Crystal record: Ti2GaAl3 (Cmmm)

Ti2GaAl3 was built from Ti2ZnAl3 (Cmmm; itself a constructed crystal) by replacing Zn by Ga.

How was it computed?
r2SCAN: meta-GGA DFT (our DFT code), gave the structure
PBEsol: plane-wave DFT (our DFT code), relaxed for itself

Computing times, on virtual CPUs of a shared AMD EPYC server
Method | k-points | One run
r2SCAN (our DFT code) | 10×10×9 | 50 s on 1 CPU
PBEsol (our DFT code) | 10×10×9 | 30 s on 1 CPU
MS-B86bl (VASP) | 10×10×9 | not given
TPSS (VASP) | 10×10×9 | not given
HSE06 (our DFT code) | 8×8×7 | 39 s on 4 CPUs
PBEsol+DMFT (w2dynamics) | 10×8×10 | not given
One run is the wall time to compute the 6-atom cell from scratch, at fixed geometry with those k-points, plus any analysis of its bands, orbitals and charges, which differs between methods. DMFT's k-points and times are for primitive cells, which can have fewer atoms, and one run covers its bands and all the iterations of its loop.

The plasma energy is the unscreened one, from the bands' slopes on the Fermi surface, which was sampled on a fine grid of its own, and not on the k-mesh. It is not the plasmon's energy, which is shifted by transitions between bands. Among metals that have been measured, Drude fits to optical data mostly come within 10% of such values for simple and noble metals. They are up to about 40% lower for transition metals and their compounds, and lower still for strongly correlated ones. The mean over directions is a root mean square. The resistivity is only the part that phonons cause in a perfect, ordered crystal, by the Boltzmann equation with harmonic phonons and no thermal expansion. In tests, half of 74 compounds measured 1.1 to 2 times r2SCAN's value, or 1.2 to 2.1 times PBEsol's, in part from their defects. A quarter measured more, carbides often several times as much, and a few about a third less than was computed. The mean over directions is the inverse of the mean conductivity, and is near a polycrystal's value.

What does the calculation predict?
Formation energy (eV/atom): r2SCAN gives −0.482, PBEsol gives −0.459
Volume per atom (Å³): r2SCAN gives 15.60, PBEsol gives 15.42
Resistivity from phonons at 300 K (mean over directions), in μΩ cm: r2SCAN gives 15.8, PBEsol gives 18.1
Drude plasma energy (mean over directions), in eV: r2SCAN gives 3.78, PBEsol gives 3.57

It has no band gap in r2SCAN, and the states at the Fermi level are mainly Ti d. It has none in HSE06 either. Dynamical mean-field theory (PBEsol+DMFT in w2dynamics; U = 3.7 eV and J = 0.57 eV on Ti d) describes the paramagnet at 600 K. Such results depend on U and J. The paramagnet is a Fermi liquid. It has a mass enhancement of 1.2 and no large unscreened d moment.

What is known of its stability?
At 0 K, r2SCAN finds no imaginary vibration in a supercell of 288 atoms.

Where are the atoms?
The crystal is orthorhombic (Cmmm). Its primitive cell in POSCAR format:
Ti2GaAl3
1.0
1.9551 -6.0202 0
1.9551 6.0202 0
0 0 3.9751
Al Ti Ga
3 2 1
Direct
0 0 0
0.8264 0.1736 0.5
0.1736 0.8264 0.5
0.6555 0.3445 0
0.3445 0.6555 0
0.5 0.5 0.5